Relaxed surfaces of Hg2CdMgTe4 (I-4)

Miller indices refer to the conventional cell with roughly a = 6.5 Å, c = 13.0 Å. A slab's termination, or an adsorbate's site, needn't be the most stable one. Unless it was free, the lattice is the bulk crystal's, which may come from another functional.

A (102) slab (5 Cd, 10 Hg, 5 Mg and 20 Te atoms), relaxed in r2SCAN+rVV10 with the first 8 atoms held:
40
Lattice="6.4939 0 0 0 18.3979 0 0 0 23.6299" pbc="T T F"
Cd 0 0.03 11.812
Te 4.853 2.323 11.84
Hg 0 4.63 11.812
Te 4.846 6.931 11.789
Hg 0 9.229 11.812
Te 4.887 11.557 11.806
Mg 0 13.829 11.812
Te 4.895 16.106 11.814
Te 4.76 2.298 6.956
Te 4.696 6.899 7.039
Te 4.729 11.521 6.991
Te 4.75 16.135 6.957
Mg 6.048 0.017 7.764
Cd 6.034 4.608 7.812
Hg 5.998 9.212 7.824
Hg 6.037 13.813 7.799
Hg 3.38 2.307 9.382
Mg 3.291 6.915 9.428
Cd 3.302 11.54 9.416
Hg 3.369 16.145 9.381
Te 1.65 0.03 9.52
Te 1.7 4.622 9.54
Te 1.694 9.207 9.539
Te 1.664 13.847 9.581
Te 1.698 0.034 14.071
Te 1.689 4.624 14.091
Te 1.665 9.251 14.106
Te 1.657 13.829 14.053
Mg 3.282 2.332 14.196
Cd 3.314 6.946 14.205
Hg 3.377 11.548 14.243
Hg 3.368 16.112 14.249
Hg 6.031 0.052 15.807
Hg 5.994 4.65 15.809
Mg 6.044 9.254 15.837
Cd 6.052 13.833 15.852
Te 4.696 2.342 16.589
Te 4.739 6.979 16.62
Te 4.751 11.524 16.674
Te 4.752 16.139 16.673

A (110) slab (3 Cd, 6 Hg, 3 Mg and 12 Te atoms), relaxed in r2SCAN+rVV10 with the first 8 atoms held:
24
Lattice="7.9709 0 0 -2.6803 7.5068 0 0 0 25.8945" pbc="T T F"
Hg 0 0 11.811
Te -0.018 2.828 11.782
Cd 2.645 3.753 11.811
Te 2.621 6.573 11.841
Mg 3.985 0 14.107
Te 3.972 2.782 14.102
Hg -1.34 3.753 14.107
Te -1.319 6.584 14.113
Te -0.153 2.889 7.041
Te 2.551 6.624 6.965
Cd 7.612 0.249 7.835
Hg 2.252 4 7.82
Mg -1.297 3.718 9.429
Hg 1.434 7.434 9.387
Te 4.043 2.785 9.561
Te -1.279 6.508 9.558
Te 2.665 6.54 16.326
Te 0.046 2.792 16.389
Hg 2.775 3.686 16.536
Cd -2.624 7.464 16.498
Hg 3.586 0.241 18.115
Mg 6.269 3.996 18.111
Te -1.483 6.607 18.917
Te 3.902 2.874 18.953

A (001) slab (2 Cd, 4 Hg, 2 Mg and 8 Te atoms), relaxed in r2SCAN+rVV10 with the first 6 atoms held:
16
Lattice="6.4939 0 0 0 6.4939 0 0 0 27.4107" pbc="T T F"
Te 4.853 1.599 12.061
Te 1.64 4.895 12.061
Cd 0 0 13.705
Hg 3.247 3.247 13.705
Te 1.599 1.64 15.349
Te 4.895 4.853 15.349
Hg 0 0 8.634
Te 1.878 1.84 8.751
Te 4.616 4.654 8.751
Mg 3.247 0 10.423
Hg 0 3.247 10.431
Hg 3.247 0 16.99
Mg 0 3.247 16.98
Te 5.135 1.411 18.648
Te 1.359 5.082 18.648
Cd 3.247 3.247 18.678

A (101) slab (6 Cd, 12 Hg, 6 Mg and 24 Te atoms), relaxed in r2SCAN+rVV10 with the first 26 atoms held:
48
Lattice="7.9709 0 0 -2.6803 11.8614 0 0 0 31.8165" pbc="T T F"
Te 0.024 1.748 11.556
Te 2.67 7.679 11.556
Hg 5.326 1.18 12.298
Hg 0 7.111 12.298
Te 3.999 3.576 13.002
Te -1.327 9.507 13.002
Hg 1.34 2.958 13.751
Hg 3.985 8.888 13.751
Te 0.018 5.343 14.506
Te 2.663 11.274 14.506
Cd 5.326 4.735 15.204
Cd 0 10.666 15.204
Te 1.319 1.162 15.939
Te 3.965 7.093 15.939
Mg 6.666 0.582 16.657
Mg 1.34 6.513 16.657
Te 5.35 2.928 17.368
Te 0.024 8.859 17.368
Hg 2.68 2.36 18.11
Hg 5.326 8.291 18.11
Te 1.353 4.756 18.814
Te 3.999 10.687 18.814
Hg 6.666 4.137 19.563
Hg 1.34 10.068 19.563
Te 2.698 0.593 20.318
Te 5.344 6.523 20.318
Te 1.668 7.697 7.121
Hg -0.578 8.725 8.044
Te 2.634 4.427 8.501
Te 5.389 10.465 8.467
Cd 3.046 9.049 9.07
Hg 3.434 1.99 9.213
Cd 0.3 4.054 9.98
Te 6.535 6.157 10.023
Te 1.432 11.468 10.222
Mg 4.013 5.351 10.825
Mg -1.338 11.2 10.817
Cd 7.958 0.009 21.05
Cd 2.732 5.747 21.06
Te 1.086 8.09 21.6
Te 6.761 2.43 21.833
Mg 4.04 2.334 21.963
Mg -1.543 7.65 22.736
Hg 3.18 9.191 22.774
Te 2.912 4.314 23.446
Te 5.49 10.252 23.398
Hg 0.219 4.55 23.652
Te 6.275 5.957 24.801

A (101) slab (6 Cd, 12 Hg, 6 Mg and 24 Te atoms), relaxed in r2SCAN+rVV10 with the first 26 atoms held:
48
Lattice="6.4939 0 0 0 14.5592 0 0 0 31.8165" pbc="T T F"
Hg 3.247 4.383 11.549
Hg 0 11.663 11.549
Te 1.599 2.195 12.254
Te 4.846 9.475 12.254
Hg 3.247 0.019 13.002
Hg 0 7.299 13.002
Te 4.853 5.119 13.758
Te 1.606 12.399 13.758
Cd 0 2.935 14.455
Cd 3.247 10.214 14.455
Te 4.895 0.732 15.19
Te 1.648 8.011 15.19
Mg 3.247 5.85 15.908
Mg 0 13.13 15.908
Te 1.64 3.693 16.62
Te 4.887 10.973 16.62
Hg 3.247 1.487 17.361
Hg 0 8.766 17.361
Te 4.846 6.578 18.066
Te 1.599 13.858 18.066
Hg 0 4.402 18.814
Hg 3.247 11.682 18.814
Te 4.853 2.223 19.57
Te 1.606 9.503 19.57
Cd 0 0.038 20.267
Cd 3.247 7.318 20.267
Te 4.412 8.19 7.602
Te 1.368 0.667 7.791
Hg 3.241 2.395 8.448
Cd 6.227 6.998 9.046
Te 1.291 10.842 9.197
Cd 2.656 13.175 9.259
Te 5.149 3.939 9.421
Mg 3.277 9.008 9.923
Mg 6.466 1.548 10.082
Te 4.862 13.924 10.785
Te 1.748 6.717 10.858
Te 5.034 12.241 20.93
Te 1.642 5.063 21.008
Mg 3.204 2.849 21.747
Mg 0.028 9.95 21.881
Te 1.856 0.481 22.406
Hg 5.928 5.841 22.511
Te 4.522 8.142 22.632
Hg 3.093 11.758 22.733
Hg 6.463 2.061 23.345
Te 4.601 3.792 24.007
Te 1.216 10.744 24.206

A (100) slab (4 Cd, 8 Hg, 4 Mg and 16 Te atoms), relaxed in r2SCAN+rVV10 with the first 16 atoms held:
32
Lattice="6.4939 0 0 0 13.0307 0 0 0 28.9743" pbc="T T F"
Cd 3.247 0 12.043
Mg 0 3.258 12.043
Hg 3.247 6.515 12.043
Hg 0 9.773 12.043
Te 4.887 1.644 13.642
Te 1.599 4.871 13.65
Te 4.853 8.159 13.692
Te 1.648 11.387 13.684
Hg 0 0 15.29
Hg 3.247 3.258 15.29
Cd 0 6.515 15.29
Mg 3.247 9.773 15.29
Te 1.606 1.644 16.939
Te 4.895 4.871 16.931
Te 1.64 8.159 16.889
Te 4.846 11.387 16.897
Te 5.504 8.744 7.219
Te 0.904 10.805 7.228
Mg 3.208 9.786 8.587
Cd 6.066 6.973 9.405
Hg 0.385 12.604 9.436
Te 1.745 1.717 10.334
Te 4.755 4.795 10.345
Te 1.796 8.246 10.429
Te 4.66 11.275 10.442
Cd 3.793 0.487 18.127
Hg 3.001 6.34 18.336
Mg 0.098 3.371 18.563
Hg 5.249 8.206 18.894
Te 5.215 1.553 20.274
Te 1.41 5.174 20.338
Hg 3.305 3.357 20.432
